Relaxed structures from a DFT study of the 180° domain wall on (11-20) in wurtzite MgSe

They can include metastable forms and reference structures, such as a clean host or a free molecule. Learned potentials proposed many of the starting structures, and made any amorphous part.

The unit cell (MgSe), relaxed in r2SCAN+rVV10:
{"group": "P6_3mc", "cell": {"a": 4.209, "c": 6.791}, "sites": [["Mg", "2b", "1/3", "2/3", 0.0606], ["Se", "2b", "1/3", "2/3", 0.4394]]}

The unit cell (MgSe), relaxed in LDA:
{"group": "P6_3mc", "cell": {"a": 4.173, "c": 6.716}, "sites": [["Mg", "2b", "1/3", "2/3", 0.0603], ["Se", "2b", "1/3", "2/3", 0.4397]]}

The unit cell (MgSe), relaxed in HSE06:
{"group": "P6_3mc", "cell": {"a": 4.229, "c": 6.814}, "sites": [["Mg", "2b", "1/3", "2/3", 0.0604], ["Se", "2b", "1/3", "2/3", 0.4396]]}

The unit cell (MgSe), relaxed in r2SCAN:
{"group": "P6_3mc", "cell": {"a": 4.222, "c": 6.814}, "sites": [["Mg", "2b", "1/3", "2/3", 0.0606], ["Se", "2b", "1/3", "2/3", 0.4394]]}

The unit cell (MgSe), relaxed in PBEsol:
{"group": "P6_3mc", "cell": {"a": 4.221, "c": 6.78}, "sites": [["Mg", "2b", "1/3", "2/3", 0.06], ["Se", "2b", "1/3", "2/3", 0.44]]}
